Relaxed structures from a DFT study of these cases:
- a 2-atom Ag cluster on bare wurtzite ZnO(10-10)
- a single Ag adatom on bare wurtzite ZnO(10-10)
- a 3-atom Ag cluster on bare wurtzite ZnO(10-10)
- a 4-atom Ag cluster on bare wurtzite ZnO(10-10)
- a 5-atom Ag cluster on bare wurtzite ZnO(10-10)
- a 6-atom Ag cluster on bare wurtzite ZnO(10-10)

They can include metastable forms and reference structures, such as a clean host or a free molecule. Learned potentials proposed many of the starting structures, and made any amorphous part.

A slab (Ag6O64Zn64), relaxed in r2SCAN+rVV10 with the first 64 atoms held:
134
Lattice="12.9027 0 0 0 10.3924 0 0 0 27.8" pbc="T T F"
O 1.607 1.972 2
O 4.833 1.972 2
O 8.059 1.972 2
O 11.284 1.972 2
O 1.607 7.168 2
O 4.833 7.168 2
O 8.059 7.168 2
O 11.284 7.168 2
Zn 1.607 0.163 2.344
Zn 4.833 0.163 2.344
Zn 8.059 0.163 2.344
Zn 11.284 0.163 2.344
Zn 1.607 5.359 2.344
Zn 4.833 5.359 2.344
Zn 8.059 5.359 2.344
Zn 11.284 5.359 2.344
Zn 3.22 2.578 2.815
Zn 6.446 2.578 2.815
Zn 9.671 2.578 2.815
Zn 12.897 2.578 2.815
Zn 3.22 7.774 2.815
Zn 6.446 7.774 2.815
Zn 9.671 7.774 2.815
Zn 12.897 7.774 2.815
O 3.22 4.541 2.964
O 6.446 4.541 2.964
O 9.671 4.541 2.964
O 12.897 4.541 2.964
O 3.22 9.737 2.964
O 6.446 9.737 2.964
O 9.671 9.737 2.964
O 12.897 9.737 2.964
O 3.22 1.941 4.765
O 6.446 1.941 4.765
O 9.671 1.941 4.765
O 12.897 1.941 4.765
O 3.22 7.137 4.765
O 6.446 7.137 4.765
O 9.671 7.137 4.765
O 12.897 7.137 4.765
Zn 3.22 5.179 4.878
Zn 6.446 5.179 4.878
Zn 9.671 5.179 4.878
Zn 12.897 5.179 4.878
Zn 3.22 10.376 4.878
Zn 6.446 10.376 4.878
Zn 9.671 10.376 4.878
Zn 12.897 10.376 4.878
Zn 1.607 2.556 5.675
Zn 4.833 2.556 5.675
Zn 8.059 2.556 5.675
Zn 11.284 2.556 5.675
Zn 1.607 7.752 5.675
Zn 4.833 7.752 5.675
Zn 8.059 7.752 5.675
Zn 11.284 7.752 5.675
O 1.607 4.53 5.758
O 4.833 4.53 5.758
O 8.059 4.53 5.758
O 11.284 4.53 5.758
O 1.607 9.726 5.758
O 4.833 9.726 5.758
O 8.059 9.726 5.758
O 11.284 9.726 5.758
O 4.83 1.936 7.547
O 1.57 1.933 7.566
O 8.063 1.938 7.553
O 11.293 1.934 7.567
Zn 1.59 5.14 7.642
Zn 11.314 5.137 7.646
Zn 4.825 5.15 7.636
Zn 8.07 5.155 7.626
O 1.601 7.123 7.555
O 4.829 7.129 7.558
O 8.064 7.134 7.557
O 11.301 7.122 7.558
Zn 1.594 10.36 7.65
Zn 4.822 10.366 7.631
Zn 8.069 10.371 7.63
Zn 11.295 10.363 7.641
Zn 3.203 2.581 8.434
Zn 6.446 2.593 8.443
Zn 3.209 7.758 8.435
Zn 6.445 7.762 8.421
Zn 9.687 7.755 8.428
Zn 9.681 2.585 8.481
O 3.214 4.545 8.54
O 6.452 4.555 8.523
O 9.678 4.55 8.523
Zn 0.002 7.764 8.459
O 6.447 9.724 8.544
Zn 12.875 2.555 8.559
O 0.004 4.523 8.58
O 3.223 9.717 8.559
O 9.672 9.718 8.563
O 12.889 9.729 8.6
O 3.224 1.929 10.286
O 6.417 1.954 10.305
O 9.642 1.965 10.333
O 6.454 7.134 10.345
O 9.674 7.093 10.339
Zn 6.44 0.003 10.412
Zn 9.702 0.022 10.44
Zn 6.472 5.133 10.448
O 0.025 7.062 10.36
O 3.208 7.113 10.353
Zn 12.896 0.011 10.534
O 12.869 1.968 10.469
Zn 0.019 5.059 10.544
Zn 3.209 5.119 10.475
Zn 9.691 5.086 10.457
Zn 3.195 10.382 10.469
Zn 8.081 7.895 10.947
Zn 11.309 7.837 10.961
Zn 1.597 7.935 10.979
Zn 4.823 7.877 10.964
Zn 1.645 2.64 11.189
Zn 4.811 2.689 11.191
Zn 8.02 2.66 11.205
O 11.276 4.55 11.336
O 4.857 4.592 11.287
O 8.067 4.562 11.319
O 1.612 9.742 11.345
O 4.846 9.711 11.347
O 8.058 9.724 11.326
Zn 11.231 2.658 11.449
O 1.648 4.512 11.396
O 11.271 9.661 11.357
Ag 7.877 0.727 13.095
Ag 10.876 0.742 13.098
Ag 4.906 0.8 13.052
Ag 3.407 3.001 13.368
Ag 9.376 2.913 13.485
Ag 6.435 2.97 13.483

A slab (Ag6O64Zn64), relaxed in r2SCAN+rVV10 with the first 64 atoms held:
134
Lattice="12.9027 0 0 0 10.3924 0 0 0 27.8" pbc="T T F"
O 1.607 1.972 2
O 4.833 1.972 2
O 8.059 1.972 2
O 11.284 1.972 2
O 1.607 7.168 2
O 4.833 7.168 2
O 8.059 7.168 2
O 11.284 7.168 2
Zn 1.607 0.163 2.344
Zn 4.833 0.163 2.344
Zn 8.059 0.163 2.344
Zn 11.284 0.163 2.344
Zn 1.607 5.359 2.344
Zn 4.833 5.359 2.344
Zn 8.059 5.359 2.344
Zn 11.284 5.359 2.344
Zn 3.22 2.578 2.815
Zn 6.446 2.578 2.815
Zn 9.671 2.578 2.815
Zn 12.897 2.578 2.815
Zn 3.22 7.774 2.815
Zn 6.446 7.774 2.815
Zn 9.671 7.774 2.815
Zn 12.897 7.774 2.815
O 3.22 4.541 2.964
O 6.446 4.541 2.964
O 9.671 4.541 2.964
O 12.897 4.541 2.964
O 3.22 9.737 2.964
O 6.446 9.737 2.964
O 9.671 9.737 2.964
O 12.897 9.737 2.964
O 3.22 1.941 4.765
O 6.446 1.941 4.765
O 9.671 1.941 4.765
O 12.897 1.941 4.765
O 3.22 7.137 4.765
O 6.446 7.137 4.765
O 9.671 7.137 4.765
O 12.897 7.137 4.765
Zn 3.22 5.179 4.878
Zn 6.446 5.179 4.878
Zn 9.671 5.179 4.878
Zn 12.897 5.179 4.878
Zn 3.22 10.376 4.878
Zn 6.446 10.376 4.878
Zn 9.671 10.376 4.878
Zn 12.897 10.376 4.878
Zn 1.607 2.556 5.675
Zn 4.833 2.556 5.675
Zn 8.059 2.556 5.675
Zn 11.284 2.556 5.675
Zn 1.607 7.752 5.675
Zn 4.833 7.752 5.675
Zn 8.059 7.752 5.675
Zn 11.284 7.752 5.675
O 1.607 4.53 5.758
O 4.833 4.53 5.758
O 8.059 4.53 5.758
O 11.284 4.53 5.758
O 1.607 9.726 5.758
O 4.833 9.726 5.758
O 8.059 9.726 5.758
O 11.284 9.726 5.758
O 8.059 1.923 7.529
O 1.607 1.942 7.582
O 4.827 1.935 7.555
O 11.291 1.935 7.554
Zn 4.805 5.155 7.63
Zn 8.058 5.154 7.628
Zn 11.313 5.155 7.63
O 1.607 7.129 7.573
O 4.815 7.131 7.559
O 8.058 7.129 7.559
O 11.302 7.131 7.559
Zn 4.823 10.362 7.635
Zn 8.058 10.355 7.628
Zn 11.294 10.362 7.635
Zn 1.607 5.145 7.652
Zn 1.607 10.359 7.654
Zn 6.46 2.595 8.436
Zn 9.658 2.596 8.433
Zn 6.438 7.743 8.439
Zn 9.679 7.742 8.439
Zn 3.237 2.575 8.482
Zn 12.88 2.575 8.483
O 6.43 4.556 8.506
O 9.687 4.557 8.505
Zn 3.217 7.775 8.462
Zn 12.899 7.775 8.463
O 6.44 9.703 8.528
O 9.677 9.702 8.526
O 3.217 4.541 8.583
O 12.9 4.541 8.584
O 3.225 9.738 8.589
O 12.891 9.738 8.589
O 6.484 1.936 10.268
O 9.637 1.935 10.264
O 3.239 1.95 10.394
O 12.879 1.95 10.396
Zn 6.448 5.107 10.435
Zn 9.67 5.109 10.433
O 3.244 7.132 10.389
O 6.428 7.101 10.358
O 9.69 7.102 10.358
O 12.873 7.132 10.389
Zn 6.492 10.378 10.402
Zn 9.625 10.377 10.399
Zn 3.239 5.146 10.528
Zn 12.877 5.146 10.53
Zn 3.223 10.38 10.527
Zn 12.893 10.38 10.528
Zn 1.608 2.755 10.996
Zn 1.607 7.927 10.979
Zn 8.059 7.878 10.983
Zn 4.853 7.961 11.004
Zn 11.264 7.963 11.005
Zn 4.888 2.602 11.202
Zn 11.23 2.603 11.202
O 8.06 4.488 11.216
Zn 8.062 2.587 11.29
O 1.607 4.573 11.339
O 1.607 9.742 11.33
O 8.059 9.701 11.311
O 4.856 4.521 11.352
O 11.26 4.522 11.355
O 4.878 9.788 11.389
O 11.237 9.789 11.39
Ag 5.859 0.894 13.001
Ag 10.236 0.897 12.996
Ag 5.965 3.7 13.328
Ag 10.129 3.699 13.32
Ag 8.048 2.193 13.954
Ag 8.048 4.877 14.646

A slab (Ag6O64Zn64), relaxed in PBEsol with the first 64 atoms held:
134
Lattice="12.9027 0 0 0 10.3924 0 0 0 27.8" pbc="T T F"
O 1.607 1.972 2
O 4.833 1.972 2
O 8.059 1.972 2
O 11.284 1.972 2
O 1.607 7.168 2
O 4.833 7.168 2
O 8.059 7.168 2
O 11.284 7.168 2
Zn 1.607 0.163 2.344
Zn 4.833 0.163 2.344
Zn 8.059 0.163 2.344
Zn 11.284 0.163 2.344
Zn 1.607 5.359 2.344
Zn 4.833 5.359 2.344
Zn 8.059 5.359 2.344
Zn 11.284 5.359 2.344
Zn 3.22 2.578 2.815
Zn 6.446 2.578 2.815
Zn 9.671 2.578 2.815
Zn 12.897 2.578 2.815
Zn 3.22 7.774 2.815
Zn 6.446 7.774 2.815
Zn 9.671 7.774 2.815
Zn 12.897 7.774 2.815
O 3.22 4.541 2.964
O 6.446 4.541 2.964
O 9.671 4.541 2.964
O 12.897 4.541 2.964
O 3.22 9.737 2.964
O 6.446 9.737 2.964
O 9.671 9.737 2.964
O 12.897 9.737 2.964
O 3.22 1.941 4.765
O 6.446 1.941 4.765
O 9.671 1.941 4.765
O 12.897 1.941 4.765
O 3.22 7.137 4.765
O 6.446 7.137 4.765
O 9.671 7.137 4.765
O 12.897 7.137 4.765
Zn 3.22 5.179 4.878
Zn 6.446 5.179 4.878
Zn 9.671 5.179 4.878
Zn 12.897 5.179 4.878
Zn 3.22 10.376 4.878
Zn 6.446 10.376 4.878
Zn 9.671 10.376 4.878
Zn 12.897 10.376 4.878
Zn 1.607 2.556 5.675
Zn 4.833 2.556 5.675
Zn 8.059 2.556 5.675
Zn 11.284 2.556 5.675
Zn 1.607 7.752 5.675
Zn 4.833 7.752 5.675
Zn 8.059 7.752 5.675
Zn 11.284 7.752 5.675
O 1.607 4.53 5.758
O 4.833 4.53 5.758
O 8.059 4.53 5.758
O 11.284 4.53 5.758
O 1.607 9.726 5.758
O 4.833 9.726 5.758
O 8.059 9.726 5.758
O 11.284 9.726 5.758
O 11.284 7.121 7.54
O 4.833 1.938 7.575
O 11.284 1.929 7.56
O 1.605 1.951 7.575
O 8.061 1.951 7.575
Zn 1.605 5.154 7.644
Zn 8.06 5.154 7.644
Zn 11.284 5.158 7.639
O 1.626 7.12 7.552
O 4.833 7.142 7.594
O 8.039 7.12 7.552
Zn 11.284 10.345 7.635
Zn 1.639 10.366 7.627
Zn 8.026 10.366 7.627
Zn 4.833 5.167 7.651
Zn 4.833 10.345 7.651
Zn 0 7.782 8.426
Zn 9.665 7.782 8.427
Zn 3.217 2.576 8.467
Zn 6.448 2.577 8.467
Zn 9.693 2.553 8.486
Zn 12.875 2.553 8.486
Zn 3.2 7.777 8.498
Zn 6.465 7.777 8.498
O 0.02 9.741 8.494
O 9.646 9.741 8.494
O 3.216 4.544 8.593
O 6.45 4.544 8.593
O 9.674 4.515 8.566
O 12.895 4.515 8.566
O 3.225 9.742 8.58
O 6.441 9.742 8.58
O 0.001 7.066 10.256
O 9.665 7.066 10.256
O 3.215 1.933 10.396
O 6.45 1.934 10.396
O 9.685 1.954 10.402
O 12.883 1.955 10.402
O 3.178 7.156 10.424
O 6.487 7.156 10.424
Zn 0.041 10.362 10.41
Zn 9.625 10.362 10.41
Zn 9.71 5.11 10.466
Zn 12.858 5.11 10.466
Zn 3.229 5.195 10.513
Zn 6.437 5.195 10.513
Zn 3.212 10.335 10.535
Zn 6.454 10.335 10.535
Zn 1.599 2.722 11.028
Zn 8.066 2.722 11.028
Zn 4.833 2.768 10.976
Zn 4.833 7.952 10.98
O 11.284 9.681 11.049
Zn 11.284 7.8 11.061
Zn 1.519 7.88 11.222
Zn 8.146 7.88 11.223
O 1.584 9.754 11.347
O 8.081 9.754 11.347
Zn 11.284 2.518 11.398
O 11.284 4.451 11.439
O 1.609 4.557 11.427
O 4.833 4.575 11.365
O 8.056 4.556 11.428
O 4.833 9.762 11.36
Ag 1.071 6.066 13.041
Ag 8.594 6.067 13.04
Ag 11.284 6.119 13.114
Ag 11.284 0.487 13.306
Ag 9.851 8.467 13.368
Ag 12.717 8.467 13.368

A slab (Ag6O64Zn64), relaxed in rev-vdW-DF2 with the first 64 atoms held:
134
Lattice="12.9027 0 0 0 10.3924 0 0 0 27.8" pbc="T T F"
O 1.607 1.972 2
O 4.833 1.972 2
O 8.059 1.972 2
O 11.284 1.972 2
O 1.607 7.168 2
O 4.833 7.168 2
O 8.059 7.168 2
O 11.284 7.168 2
Zn 1.607 0.163 2.344
Zn 4.833 0.163 2.344
Zn 8.059 0.163 2.344
Zn 11.284 0.163 2.344
Zn 1.607 5.359 2.344
Zn 4.833 5.359 2.344
Zn 8.059 5.359 2.344
Zn 11.284 5.359 2.344
Zn 3.22 2.578 2.815
Zn 6.446 2.578 2.815
Zn 9.671 2.578 2.815
Zn 12.897 2.578 2.815
Zn 3.22 7.774 2.815
Zn 6.446 7.774 2.815
Zn 9.671 7.774 2.815
Zn 12.897 7.774 2.815
O 3.22 4.541 2.964
O 6.446 4.541 2.964
O 9.671 4.541 2.964
O 12.897 4.541 2.964
O 3.22 9.737 2.964
O 6.446 9.737 2.964
O 9.671 9.737 2.964
O 12.897 9.737 2.964
O 3.22 1.941 4.765
O 6.446 1.941 4.765
O 9.671 1.941 4.765
O 12.897 1.941 4.765
O 3.22 7.137 4.765
O 6.446 7.137 4.765
O 9.671 7.137 4.765
O 12.897 7.137 4.765
Zn 3.22 5.179 4.878
Zn 6.446 5.179 4.878
Zn 9.671 5.179 4.878
Zn 12.897 5.179 4.878
Zn 3.22 10.376 4.878
Zn 6.446 10.376 4.878
Zn 9.671 10.376 4.878
Zn 12.897 10.376 4.878
Zn 1.607 2.556 5.675
Zn 4.833 2.556 5.675
Zn 8.059 2.556 5.675
Zn 11.284 2.556 5.675
Zn 1.607 7.752 5.675
Zn 4.833 7.752 5.675
Zn 8.059 7.752 5.675
Zn 11.284 7.752 5.675
O 1.607 4.53 5.758
O 4.833 4.53 5.758
O 8.059 4.53 5.758
O 11.284 4.53 5.758
O 1.607 9.726 5.758
O 4.833 9.726 5.758
O 8.059 9.726 5.758
O 11.284 9.726 5.758
O 4.833 1.941 7.598
O 11.284 1.932 7.58
O 1.601 1.951 7.598
O 8.065 1.951 7.598
O 1.627 7.122 7.573
O 4.833 7.142 7.613
O 8.039 7.123 7.573
O 11.284 7.126 7.565
Zn 1.609 5.144 7.668
Zn 8.057 5.144 7.668
Zn 4.833 5.157 7.677
Zn 11.284 5.15 7.661
Zn 4.833 10.336 7.676
Zn 11.284 10.339 7.655
Zn 1.632 10.355 7.655
Zn 8.034 10.355 7.655
Zn 9.696 2.542 8.549
Zn 12.872 2.541 8.549
Zn 3.215 2.562 8.526
Zn 6.451 2.562 8.526
Zn 0.004 7.767 8.484
Zn 9.662 7.767 8.484
O 9.673 4.518 8.618
O 12.895 4.518 8.618
Zn 3.204 7.766 8.552
Zn 6.462 7.766 8.552
O 0.01 9.742 8.569
O 3.222 9.744 8.639
O 6.444 9.745 8.639
O 9.655 9.742 8.568
O 3.217 4.543 8.652
O 6.449 4.543 8.652
O 0.008 7.068 10.338
O 9.658 7.068 10.338
O 3.212 1.938 10.474
O 6.454 1.938 10.474
O 9.703 1.965 10.482
O 12.865 1.965 10.482
Zn 9.704 5.096 10.536
Zn 12.864 5.096 10.535
O 3.182 7.152 10.492
O 6.484 7.152 10.492
Zn 0.019 10.362 10.499
Zn 9.647 10.363 10.499
Zn 3.224 5.179 10.591
Zn 6.441 5.178 10.592
Zn 3.207 10.329 10.615
Zn 6.458 10.329 10.615
Zn 4.832 2.747 11.126
Zn 11.284 7.795 11.145
Zn 4.833 7.931 11.125
Zn 1.589 2.695 11.176
Zn 8.076 2.696 11.176
Zn 1.529 7.871 11.332
Zn 8.136 7.872 11.332
O 11.284 9.684 11.252
O 11.284 4.485 11.55
O 1.603 4.553 11.538
O 4.833 4.575 11.484
O 8.062 4.553 11.539
O 1.573 9.76 11.46
O 4.833 9.762 11.473
O 8.092 9.76 11.458
Zn 11.284 2.534 11.564
Ag 1.112 6.074 13.23
Ag 8.554 6.076 13.229
Ag 11.284 6.142 13.28
Ag 11.286 0.603 13.543
Ag 9.822 8.511 13.522
Ag 12.748 8.51 13.52

A slab (Ag6O64Zn64), relaxed in PBEsol with the first 64 atoms held:
134
Lattice="12.9027 0 0 0 10.3924 0 0 0 27.8" pbc="T T F"
O 1.607 1.972 2
O 4.833 1.972 2
O 8.059 1.972 2
O 11.284 1.972 2
O 1.607 7.168 2
O 4.833 7.168 2
O 8.059 7.168 2
O 11.284 7.168 2
Zn 1.607 0.163 2.344
Zn 4.833 0.163 2.344
Zn 8.059 0.163 2.344
Zn 11.284 0.163 2.344
Zn 1.607 5.359 2.344
Zn 4.833 5.359 2.344
Zn 8.059 5.359 2.344
Zn 11.284 5.359 2.344
Zn 3.22 2.578 2.815
Zn 6.446 2.578 2.815
Zn 9.671 2.578 2.815
Zn 12.897 2.578 2.815
Zn 3.22 7.774 2.815
Zn 6.446 7.774 2.815
Zn 9.671 7.774 2.815
Zn 12.897 7.774 2.815
O 3.22 4.541 2.964
O 6.446 4.541 2.964
O 9.671 4.541 2.964
O 12.897 4.541 2.964
O 3.22 9.737 2.964
O 6.446 9.737 2.964
O 9.671 9.737 2.964
O 12.897 9.737 2.964
O 3.22 1.941 4.765
O 6.446 1.941 4.765
O 9.671 1.941 4.765
O 12.897 1.941 4.765
O 3.22 7.137 4.765
O 6.446 7.137 4.765
O 9.671 7.137 4.765
O 12.897 7.137 4.765
Zn 3.22 5.179 4.878
Zn 6.446 5.179 4.878
Zn 9.671 5.179 4.878
Zn 12.897 5.179 4.878
Zn 3.22 10.376 4.878
Zn 6.446 10.376 4.878
Zn 9.671 10.376 4.878
Zn 12.897 10.376 4.878
Zn 1.607 2.556 5.675
Zn 4.833 2.556 5.675
Zn 8.059 2.556 5.675
Zn 11.284 2.556 5.675
Zn 1.607 7.752 5.675
Zn 4.833 7.752 5.675
Zn 8.059 7.752 5.675
Zn 11.284 7.752 5.675
O 1.607 4.53 5.758
O 4.833 4.53 5.758
O 8.059 4.53 5.758
O 11.284 4.53 5.758
O 1.607 9.726 5.758
O 4.833 9.726 5.758
O 8.059 9.726 5.758
O 11.284 9.726 5.758
O 8.058 1.925 7.532
O 1.607 1.944 7.587
O 4.826 1.937 7.559
O 11.292 1.938 7.559
Zn 4.804 5.154 7.635
Zn 8.058 5.154 7.633
Zn 11.314 5.155 7.635
O 1.607 7.127 7.578
O 4.814 7.131 7.563
O 8.058 7.13 7.564
O 11.303 7.131 7.563
Zn 4.823 10.362 7.639
Zn 8.058 10.355 7.632
Zn 11.294 10.362 7.639
Zn 1.607 5.142 7.661
Zn 1.607 10.359 7.658
Zn 6.46 2.596 8.441
Zn 9.657 2.597 8.439
Zn 6.436 7.745 8.446
Zn 9.681 7.745 8.445
Zn 3.237 2.577 8.491
Zn 12.88 2.577 8.492
O 6.429 4.559 8.521
O 9.688 4.559 8.519
Zn 3.217 7.775 8.472
Zn 12.9 7.775 8.472
O 6.439 9.707 8.541
O 9.678 9.707 8.538
O 3.219 4.545 8.604
O 12.898 4.545 8.604
O 3.225 9.739 8.6
O 12.891 9.74 8.6
O 6.488 1.943 10.276
O 9.631 1.942 10.272
O 3.239 1.952 10.408
O 12.878 1.952 10.41
O 3.245 7.131 10.405
O 6.422 7.1 10.37
O 9.696 7.1 10.369
O 12.871 7.131 10.406
Zn 6.494 10.385 10.419
Zn 9.623 10.384 10.415
Zn 6.443 5.105 10.455
Zn 9.674 5.106 10.452
Zn 3.219 10.383 10.541
Zn 12.897 10.383 10.542
Zn 3.243 5.145 10.557
Zn 12.874 5.146 10.558
Zn 1.607 2.772 10.987
Zn 1.607 7.941 10.975
Zn 8.059 7.892 10.958
Zn 4.853 7.982 11.002
Zn 11.264 7.983 11.002
Zn 4.891 2.603 11.214
Zn 11.226 2.604 11.214
O 8.059 4.503 11.241
Zn 8.061 2.595 11.316
O 8.059 9.706 11.334
O 4.861 4.524 11.402
O 11.255 4.523 11.401
O 1.607 4.581 11.371
O 1.607 9.749 11.357
O 4.875 9.804 11.419
O 11.241 9.806 11.419
Ag 5.854 0.89 12.994
Ag 10.241 0.891 12.988
Ag 5.994 3.659 13.336
Ag 10.101 3.66 13.329
Ag 8.048 2.127 13.949
Ag 8.048 4.707 14.793

A slab (Ag6O64Zn64), relaxed in rev-vdW-DF2 with the first 64 atoms held:
134
Lattice="12.9027 0 0 0 10.3924 0 0 0 27.8" pbc="T T F"
O 1.607 1.972 2
O 4.833 1.972 2
O 8.059 1.972 2
O 11.284 1.972 2
O 1.607 7.168 2
O 4.833 7.168 2
O 8.059 7.168 2
O 11.284 7.168 2
Zn 1.607 0.163 2.344
Zn 4.833 0.163 2.344
Zn 8.059 0.163 2.344
Zn 11.284 0.163 2.344
Zn 1.607 5.359 2.344
Zn 4.833 5.359 2.344
Zn 8.059 5.359 2.344
Zn 11.284 5.359 2.344
Zn 3.22 2.578 2.815
Zn 6.446 2.578 2.815
Zn 9.671 2.578 2.815
Zn 12.897 2.578 2.815
Zn 3.22 7.774 2.815
Zn 6.446 7.774 2.815
Zn 9.671 7.774 2.815
Zn 12.897 7.774 2.815
O 3.22 4.541 2.964
O 6.446 4.541 2.964
O 9.671 4.541 2.964
O 12.897 4.541 2.964
O 3.22 9.737 2.964
O 6.446 9.737 2.964
O 9.671 9.737 2.964
O 12.897 9.737 2.964
O 3.22 1.941 4.765
O 6.446 1.941 4.765
O 9.671 1.941 4.765
O 12.897 1.941 4.765
O 3.22 7.137 4.765
O 6.446 7.137 4.765
O 9.671 7.137 4.765
O 12.897 7.137 4.765
Zn 3.22 5.179 4.878
Zn 6.446 5.179 4.878
Zn 9.671 5.179 4.878
Zn 12.897 5.179 4.878
Zn 3.22 10.376 4.878
Zn 6.446 10.376 4.878
Zn 9.671 10.376 4.878
Zn 12.897 10.376 4.878
Zn 1.607 2.556 5.675
Zn 4.833 2.556 5.675
Zn 8.059 2.556 5.675
Zn 11.284 2.556 5.675
Zn 1.607 7.752 5.675
Zn 4.833 7.752 5.675
Zn 8.059 7.752 5.675
Zn 11.284 7.752 5.675
O 1.607 4.53 5.758
O 4.833 4.53 5.758
O 8.059 4.53 5.758
O 11.284 4.53 5.758
O 1.607 9.726 5.758
O 4.833 9.726 5.758
O 8.059 9.726 5.758
O 11.284 9.726 5.758
O 1.607 1.946 7.609
O 4.828 1.938 7.582
O 8.058 1.927 7.557
O 11.29 1.938 7.582
O 1.607 7.13 7.598
O 4.816 7.132 7.585
O 8.058 7.131 7.584
O 11.302 7.132 7.585
Zn 1.607 5.134 7.684
Zn 4.805 5.144 7.66
Zn 8.058 5.144 7.655
Zn 11.313 5.144 7.659
Zn 8.058 10.346 7.655
Zn 1.607 10.351 7.683
Zn 4.823 10.352 7.665
Zn 11.294 10.352 7.665
Zn 3.237 2.563 8.55
Zn 6.46 2.577 8.51
Zn 9.658 2.577 8.508
Zn 6.438 7.732 8.505
Zn 9.679 7.732 8.504
Zn 3.217 7.762 8.528
Zn 12.899 7.763 8.529
Zn 12.88 2.563 8.551
O 6.432 4.554 8.576
O 9.685 4.555 8.574
O 6.441 9.708 8.598
O 9.675 9.707 8.596
O 3.218 4.544 8.657
O 12.899 4.544 8.658
O 3.224 9.74 8.656
O 12.892 9.74 8.657
O 6.483 1.941 10.37
O 9.636 1.94 10.367
O 6.429 7.098 10.443
O 9.689 7.099 10.442
O 3.241 1.95 10.485
O 12.876 1.95 10.486
Zn 6.449 5.091 10.524
Zn 9.669 5.093 10.521
O 3.241 7.128 10.476
O 12.875 7.129 10.477
Zn 6.492 10.371 10.495
Zn 9.624 10.371 10.492
Zn 3.238 5.133 10.628
Zn 12.879 5.133 10.629
Zn 3.219 10.369 10.616
Zn 12.897 10.37 10.618
Zn 1.608 2.745 11.138
Zn 1.607 7.92 11.126
Zn 4.854 7.944 11.146
Zn 8.059 7.873 11.117
Zn 11.263 7.946 11.146
Zn 4.887 2.593 11.342
Zn 11.23 2.594 11.342
Zn 8.061 2.587 11.424
O 8.06 4.503 11.364
O 4.861 4.528 11.495
O 11.255 4.528 11.495
O 1.607 4.575 11.49
O 1.607 9.748 11.476
O 8.059 9.71 11.454
O 4.876 9.787 11.52
O 11.239 9.789 11.521
Ag 5.83 0.874 13.16
Ag 10.263 0.876 13.154
Ag 5.943 3.704 13.503
Ag 10.147 3.706 13.494
Ag 8.047 2.175 14.103
Ag 8.046 4.849 14.9
